Relaxed structures: P-3m1 Cs2PtC2(11-20) on C2/c Y2SiO5(11-1)

3 cells of Cs2PtC2(11-20) on 2 of Y2SiO5(11-1), with [1-100] along [112]; the film is strained by +2.0% and −2.3% in the plane and +0.6% along its normal. The learned potential PET-MAD placed the film on the substrate, for up to three pairs of terminations. DFT then relaxed up to 6 Å on each side of the interface, with the rest of the substrate held and the rest of the film rigid, and the same atoms of each slab alone.

The interface (48 C, 48 Cs, 160 O, 24 Pt, 32 Si and 64 Y atoms), relaxed in r2SCAN+rVV10:
376
Lattice="-0.1044 9.5448 0 -15.8952 0 0 0 0 57.6" pbc="T T F"
O -12.348 8.671 6.862
O -4.4 8.671 6.862
O -14.973 3.661 7.034
O -7.026 3.661 7.034
Y -11.811 6.621 7.182
Y -3.863 6.621 7.182
O -13.276 1.518 7.638
O -5.329 1.518 7.638
O -10.443 4.922 7.655
O -2.495 4.922 7.655
Y -14.486 8.827 7.726
Y -6.538 8.827 7.726
Si -14.66 2.329 7.883
Si -6.713 2.329 7.883
O -15.739 1.09 7.961
O -7.791 1.09 7.961
O -13.704 6.558 8.065
O -5.757 6.558 8.065
Y -11.501 0.55 8.439
Y -3.554 0.55 8.439
Y -15.432 5.214 8.496
Y -7.484 5.214 8.496
O -8.363 7.509 8.496
O -0.415 7.509 8.496
O -10.566 2.5 9.005
O -2.619 2.5 9.005
O -11.023 7.447 9.011
O -3.075 7.447 9.011
Si -10.592 4.134 9.059
Si -2.644 4.134 9.059
O -14.723 2.959 9.427
O -6.775 2.959 9.427
Si -9.541 7.928 9.547
Si -1.593 7.928 9.547
O -13.35 8.983 9.559
O -5.402 8.983 9.559
O -9.802 9.52 9.771
O -1.855 9.52 9.771
O -9.191 4.426 9.915
O -1.244 4.426 9.915
O -11.898 4.655 9.902
O -3.95 4.655 9.902
Y -8.673 1.972 10.322
Y -0.726 1.972 10.322
Y -12.725 6.748 10.419
Y -4.777 6.748 10.419
O -14.538 5.557 10.58
O -6.59 5.557 10.58
Si -13.607 0.057 11.044
Si -5.659 0.057 11.044
O -9.338 7.28 11.024
O -1.391 7.28 11.024
O -15.179 0.311 11.211
O -7.231 0.311 11.211
O -12.724 1.407 11.21
O -4.776 1.407 11.21
Y -13.507 3.555 11.162
Y -5.559 3.555 11.162
Y -8.414 5.396 11.83
Y -0.467 5.396 11.83
O -13.07 8.429 11.971
O -5.123 8.429 11.971
O -15.492 3.325 12.095
O -7.544 3.325 12.095
O -9.612 1.477 12.33
O -1.665 1.477 12.33
O -12.166 5.921 12.493
O -4.219 5.921 12.493
Y -8.884 8.903 12.573
Y -0.937 8.903 12.573
Y -11.618 1.236 13.207
Y -3.67 1.236 13.207
O -12.39 3.375 13.177
O -4.442 3.375 13.177
O -9.957 4.474 13.181
O -2.009 4.474 13.181
O -15.713 7.056 13.288
O -7.765 7.056 13.288
Si -11.531 4.738 13.42
Si -3.583 4.738 13.42
O -10.721 8.804 13.784
O -2.773 8.804 13.784
Y -8.553 2.803 13.975
Y -0.605 2.803 13.975
Y -12.551 7.6 14.031
Y -4.603 7.6 14.031
O -13.293 0.195 14.338
O -5.346 0.195 14.338
O -8.043 0.328 14.5
O -0.095 0.328 14.5
O -15.574 4.816 14.688
O -7.627 4.816 14.688
Si -15.687 6.441 14.795
Si -7.74 6.441 14.795
O -11.848 5.287 14.937
O -3.9 5.287 14.937
O -10.446 1.877 15.054
O -2.498 1.877 15.054
Si -14.554 0.723 15.196
Si -6.607 0.723 15.196
O -14.667 2.347 15.303
O -6.719 2.347 15.303
O -14.251 6.836 15.491
O -6.303 6.836 15.491
O -9.001 6.968 15.653
O -1.053 6.968 15.653
Y -13.741 4.36 16.015
Y -5.793 4.36 16.015
Y -9.848 9.109 15.959
Y -1.9 9.109 15.959
O -11.677 7.904 16.207
O -3.73 7.904 16.207
Si -10.763 2.426 16.571
Si -2.815 2.426 16.571
O -14.528 0.107 16.703
O -6.581 0.107 16.703
O -12.337 2.689 16.81
O -4.389 2.689 16.81
O -9.904 3.788 16.814
O -1.956 3.788 16.814
Y -10.676 5.928 16.784
Y -2.728 5.928 16.784
Y -13.514 7.805 17.418
Y -5.566 7.805 17.418
O -10.127 1.242 17.498
O -2.18 1.242 17.498
O -12.682 5.686 17.661
O -4.734 5.686 17.661
O -14.732 3.862 17.921
O -6.785 3.862 17.921
O -9.339 8.306 18.084
O -1.391 8.306 18.084
Y -13.9 1.744 18.163
Y -5.952 1.744 18.163
Y -8.79 3.621 18.798
Y -0.843 3.621 18.798
O -9.562 5.761 18.768
O -1.615 5.761 18.768
O -15.077 6.859 18.772
O -7.129 6.859 18.772
O -12.886 9.441 18.878
O -4.938 9.441 18.878
Si -8.703 7.123 19.011
Si -0.756 7.123 19.011
O -15.737 1.645 19.375
O -7.789 1.645 19.375
Y -9.619 0.44 19.622
Y -1.671 0.44 19.622
Y -13.673 5.189 19.566
Y -5.726 5.189 19.566
O -10.466 2.58 19.929
O -2.518 2.58 19.929
O -13.163 2.713 20.091
O -5.215 2.713 20.091
O -12.747 7.202 20.279
O -4.799 7.202 20.279
Si -12.86 8.826 20.386
Si -4.912 8.826 20.386
O -9.02 7.672 20.527
O -1.073 7.672 20.527
O -15.566 4.262 20.645
O -7.618 4.262 20.645
Si -11.727 3.108 20.787
Si -3.779 3.108 20.787
O -11.839 4.732 20.894
O -3.892 4.732 20.894
O -11.424 9.221 21.082
O -3.476 9.221 21.082
O -14.121 9.353 21.244
O -6.173 9.353 21.244
Y -14.863 1.949 21.55
Y -6.916 1.949 21.55
Y -10.913 6.745 21.606
Y -2.966 6.745 21.606
O -8.745 0.744 21.798
O -0.798 0.744 21.798
Si -15.883 4.811 22.162
Si -7.936 4.811 22.162
O -11.701 2.493 22.294
O -3.753 2.493 22.294
O -9.509 5.075 22.401
O -1.562 5.075 22.401
O -15.024 6.173 22.405
O -7.076 6.173 22.405
Y -15.796 8.313 22.375
Y -7.848 8.313 22.375
Y -10.582 0.645 23.009
Y -2.634 0.645 23.009
O -15.248 3.628 23.089
O -7.3 3.628 23.089
O -9.854 8.072 23.252
O -1.907 8.072 23.252
O -11.938 6.228 23.499
O -3.982 6.213 23.503
O -14.37 1.128 23.631
O -6.393 1.15 23.637
Y -11.09 4.141 23.743
Y -3.128 4.132 23.764
O -12.274 9.117 24.201
O -4.32 9.121 24.203
O -10.241 2.221 24.529
Y -13.927 6.032 24.453
Y -5.974 6.049 24.462
O -14.786 8.208 24.511
O -6.84 8.238 24.52
Si -13.779 9.521 24.542
Si -5.712 -0.001 24.562
O -2.327 2.189 24.592
O -12.919 4.057 25.006
O -4.952 4.085 25.038
Y -14.72 2.822 25.221
Y -6.741 2.838 25.222
Y -10.834 7.511 25.161
Y -2.87 7.505 25.167
O -15.572 4.957 25.576
O -7.621 4.965 25.631
O -2.369 5.035 25.695
O -10.33 5.05 25.659
O -9.953 9.538 25.906
O -13.839 0.592 26.038
Si -9.986 1.614 26.011
O -2.054 9.494 25.986
O -5.888 0.627 26.057
Si -2.083 1.572 26.08
O -12.68 6.68 26.245
O -4.76 6.787 26.205
O -8.484 2.091 26.429
O -0.543 1.982 26.473
Si -8.933 5.411 26.498
Si -0.948 5.39 26.511
O -9.082 7.04 26.529
O -1.124 7.02 26.56
Y -15.78 8.894 26.833
Y -7.829 8.881 26.79
O -3.193 2.149 27.131
O -11.11 2.166 27.054
Y -12.078 4.318 27.088
Y -4.084 4.33 27.108
O -13.882 3.056 27.448
O -5.952 3.134 27.519
Si -13.041 7.149 27.813
Si -5.069 7.23 27.79
O -0.962 4.603 27.917
O -9.069 4.669 27.934
O -14.633 7.372 27.933
Y -12.87 1.051 28.038
O -6.663 7.398 27.964
Y -5.055 1.115 28.173
O -12.254 8.52 28.19
O -4.336 8.631 28.175
O -7.227 0.674 28.424
O -15.033 0.589 28.485
Y -15.801 2.654 28.483
Y -7.947 2.791 28.455
O -12.55 5.831 28.646
O -4.381 5.959 28.558
Cs -2.34 8.293 30.195
Cs -15.323 5.631 30.327
Pt -11.961 2.369 30.624
Cs -10.472 5.606 30.563
Cs -8.108 8.599 30.621
C -4.628 2.153 30.737
C -3.358 2.162 30.718
C -9.937 2.32 30.701
C -13.971 2.457 30.785
Pt -6.637 2.235 30.919
C -8.683 2.313 30.91
Pt -1.365 2.293 30.89
Cs -5.643 5.428 30.924
Cs -13.749 8.816 30.933
C -15.225 2.433 30.986
Cs -10.484 0.724 33.55
Cs -2.831 3.974 33.52
C -15.317 7.063 33.523
C -3.445 7.135 33.506
Pt -1.43 7.1 33.488
Cs -5.061 0.696 33.596
Cs -13.452 3.93 33.607
C -14.046 7.076 33.571
Pt -12.031 7.083 33.574
C -10.019 7.102 33.574
C -8.749 7.139 33.596
Pt -6.737 7.14 33.62
C -4.715 7.117 33.573
Cs -0.048 0.709 33.686
Cs -8.219 3.962 33.676
C -15.26 2.334 36.4
C -13.997 2.345 36.401
Pt -11.979 2.34 36.401
C -9.961 2.334 36.4
C -8.699 2.345 36.401
Pt -6.681 2.34 36.401
C -4.663 2.334 36.4
C -3.4 2.345 36.401
Pt -1.383 2.34 36.401
Cs -15.876 5.53 36.4
Cs -10.577 5.53 36.4
Cs -5.279 5.53 36.4
Cs -13.508 8.691 36.399
Cs -8.21 8.691 36.399
Cs -2.912 8.691 36.399
Cs -15.823 0.758 39.236
Cs -10.525 0.758 39.236
Cs -5.227 0.758 39.236
Cs -13.456 3.919 39.235
Cs -8.158 3.919 39.235
Cs -2.859 3.919 39.235
C -15.312 7.106 39.236
C -14.049 7.118 39.237
Pt -12.031 7.112 39.236
C -10.014 7.106 39.236
C -8.751 7.118 39.237
Pt -6.733 7.112 39.236
C -4.715 7.106 39.236
C -3.453 7.118 39.237
Pt -1.435 7.112 39.236
C -15.26 2.334 42.071
C -13.997 2.345 42.072
Pt -11.979 2.34 42.072
C -9.961 2.334 42.071
C -8.699 2.345 42.072
Pt -6.681 2.34 42.072
C -4.663 2.334 42.071
C -3.4 2.345 42.072
Pt -1.383 2.34 42.072
Cs -15.876 5.53 42.071
Cs -10.577 5.53 42.071
Cs -5.279 5.53 42.071
Cs -13.508 8.691 42.07
Cs -8.21 8.691 42.07
Cs -2.912 8.691 42.07
Cs -15.823 0.758 44.907
Cs -10.525 0.758 44.907
Cs -5.227 0.758 44.907
Cs -13.456 3.919 44.906
Cs -8.158 3.919 44.906
Cs -2.859 3.919 44.906
C -15.312 7.106 44.907
C -14.049 7.118 44.908
Pt -12.031 7.112 44.908
C -10.014 7.106 44.907
C -8.751 7.118 44.908
Pt -6.733 7.112 44.908
C -4.715 7.106 44.907
C -3.453 7.118 44.908
Pt -1.435 7.112 44.908
Cs -15.853 5.493 47.641
Cs -10.554 5.493 47.641
Cs -5.256 5.493 47.641
Cs -13.511 8.753 47.633
Cs -8.213 8.753 47.633
Cs -2.914 8.753 47.633
C -15.239 2.332 47.929
C -9.94 2.332 47.929
C -4.642 2.332 47.929
C -13.968 2.369 47.931
C -8.669 2.369 47.931
C -3.371 2.369 47.931
Pt -11.954 2.346 47.95
Pt -6.656 2.346 47.95
Pt -1.358 2.346 47.95
C -15.285 7.106 50.306
Pt -12.001 7.133 50.301
C -9.986 7.106 50.306
Pt -6.702 7.133 50.301
C -4.688 7.106 50.306
Pt -1.404 7.133 50.301
C -14.016 7.157 50.304
C -8.717 7.157 50.304
C -3.419 7.157 50.304
Cs -15.618 0.546 50.706
Cs -10.32 0.546 50.706
Cs -5.022 0.546 50.706
Cs -13.585 4.17 50.707
Cs -8.287 4.17 50.707
Cs -2.988 4.17 50.707

The strained slab of P-3m1 Cs2PtC2(11-20) alone (48 C, 48 Cs and 24 Pt atoms), relaxed in r2SCAN+rVV10:
120
Lattice="-0.1044 9.5448 0 -15.8952 0 0 0 0 33.6" pbc="T T F"
Cs -15.739 5.303 6.812
Cs -10.437 5.304 6.814
Cs -5.143 5.302 6.811
Cs -13.638 8.925 6.818
Cs -8.339 8.925 6.818
Cs -3.04 8.924 6.817
C -15.268 2.311 7.094
Pt -11.985 2.343 7.114
C -9.97 2.311 7.094
Pt -6.686 2.342 7.114
C -4.672 2.31 7.095
Pt -1.388 2.342 7.114
C -13.999 2.374 7.092
C -8.7 2.373 7.093
C -3.402 2.373 7.093
Pt -6.744 7.105 9.549
Pt -1.445 7.106 9.549
C -15.327 7.092 9.555
C -14.055 7.117 9.554
Pt -12.042 7.106 9.551
C -10.029 7.092 9.556
C -8.756 7.116 9.554
C -4.73 7.091 9.553
C -3.458 7.116 9.552
Cs -15.847 0.735 9.796
Cs -10.55 0.735 9.795
Cs -5.25 0.733 9.796
Cs -13.463 3.932 9.802
Cs -8.164 3.931 9.802
Cs -2.867 3.931 9.802
C -15.296 2.315 12.547
C -14.034 2.326 12.548
Pt -12.016 2.321 12.548
C -9.998 2.315 12.547
C -8.735 2.326 12.548
Pt -6.718 2.321 12.548
C -4.699 2.315 12.547
C -3.437 2.326 12.548
Pt -1.419 2.321 12.548
Cs -15.912 5.511 12.547
Cs -10.614 5.511 12.547
Cs -5.315 5.511 12.547
Cs -13.545 8.672 12.546
Cs -8.246 8.672 12.546
Cs -2.948 8.672 12.546
Cs -15.86 0.739 15.383
Cs -10.562 0.739 15.383
Cs -5.263 0.739 15.383
Cs -13.493 3.9 15.382
Cs -8.194 3.9 15.382
Cs -2.896 3.9 15.382
C -15.348 7.087 15.382
C -14.086 7.099 15.384
Pt -12.068 7.093 15.383
C -10.05 7.087 15.382
C -8.788 7.099 15.384
Pt -6.77 7.093 15.383
C -4.752 7.087 15.382
C -3.489 7.099 15.384
Pt -1.471 7.093 15.383
C -15.296 2.315 18.218
C -14.034 2.326 18.219
Pt -12.016 2.321 18.219
C -9.998 2.315 18.218
C -8.735 2.326 18.219
Pt -6.718 2.321 18.219
C -4.699 2.315 18.218
C -3.437 2.326 18.219
Pt -1.419 2.321 18.219
Cs -15.912 5.511 18.218
Cs -10.614 5.511 18.218
Cs -5.315 5.511 18.218
Cs -13.545 8.672 18.217
Cs -8.246 8.672 18.217
Cs -2.948 8.672 18.217
Cs -15.86 0.739 21.054
Cs -10.562 0.739 21.054
Cs -5.263 0.739 21.054
Cs -13.493 3.9 21.053
Cs -8.194 3.9 21.053
Cs -2.896 3.9 21.053
C -15.348 7.087 21.053
C -14.086 7.099 21.055
Pt -12.068 7.093 21.055
C -10.05 7.087 21.053
C -8.788 7.099 21.055
Pt -6.77 7.093 21.055
C -4.752 7.087 21.053
C -3.489 7.099 21.055
Pt -1.471 7.093 21.055
Cs -15.889 5.474 23.788
Cs -10.591 5.474 23.788
Cs -5.292 5.474 23.788
Cs -13.547 8.734 23.78
Cs -8.249 8.734 23.78
Cs -2.951 8.734 23.78
C -15.275 2.313 24.076
Pt -11.991 2.327 24.097
C -9.977 2.313 24.076
Pt -6.693 2.327 24.097
C -4.678 2.313 24.076
Pt -1.394 2.327 24.097
C -14.004 2.35 24.078
C -8.706 2.35 24.078
C -3.407 2.35 24.078
Pt -12.037 7.114 26.448
Pt -6.739 7.114 26.448
Pt -1.44 7.114 26.448
C -15.321 7.087 26.453
C -14.052 7.138 26.451
C -10.023 7.087 26.453
C -8.754 7.138 26.451
C -4.724 7.087 26.453
C -3.455 7.138 26.451
Cs -15.655 0.527 26.853
Cs -10.357 0.527 26.853
Cs -5.058 0.527 26.853
Cs -13.622 4.151 26.854
Cs -8.323 4.151 26.854
Cs -3.025 4.151 26.854
